Relaxed structures from a DFT study of a free-standing 0.46 nm diameter [10-10] nanowire of TaN (P-6m2); 8 atoms per repeat

They can include metastable forms, forms that only their symmetry keeps from distorting, and reference structures, such as a clean host or a free molecule. Many lattices were held, and may come from another functional.

A wire (4 N and 4 Ta atoms), relaxed in PBEsol:
8
Lattice="5.0874 0 0 0 15.4 0 0 -7.7 13.3368" pbc="T F F"
Ta 2.682 3.812 4.617
N 1.521 2.393 4.959
N 1.514 4.884 5.631
Ta 0.217 3.42 5.959
Ta 2.761 4.28 7.378
N 4.058 2.816 7.706
N 4.065 5.307 8.379
Ta 0.139 3.888 8.72

A wire (4 N and 4 Ta atoms), relaxed in r2SCAN:
8
Lattice="5.0874 0 0 0 15.4 0 0 -7.7 13.3368" pbc="T F F"
Ta 2.68 3.808 4.603
N 1.514 2.391 4.953
N 1.527 4.887 5.624
Ta 0.215 3.424 5.948
Ta 2.759 4.276 7.388
N 4.07 2.813 7.712
N 4.057 5.309 8.384
Ta 0.136 3.892 8.734
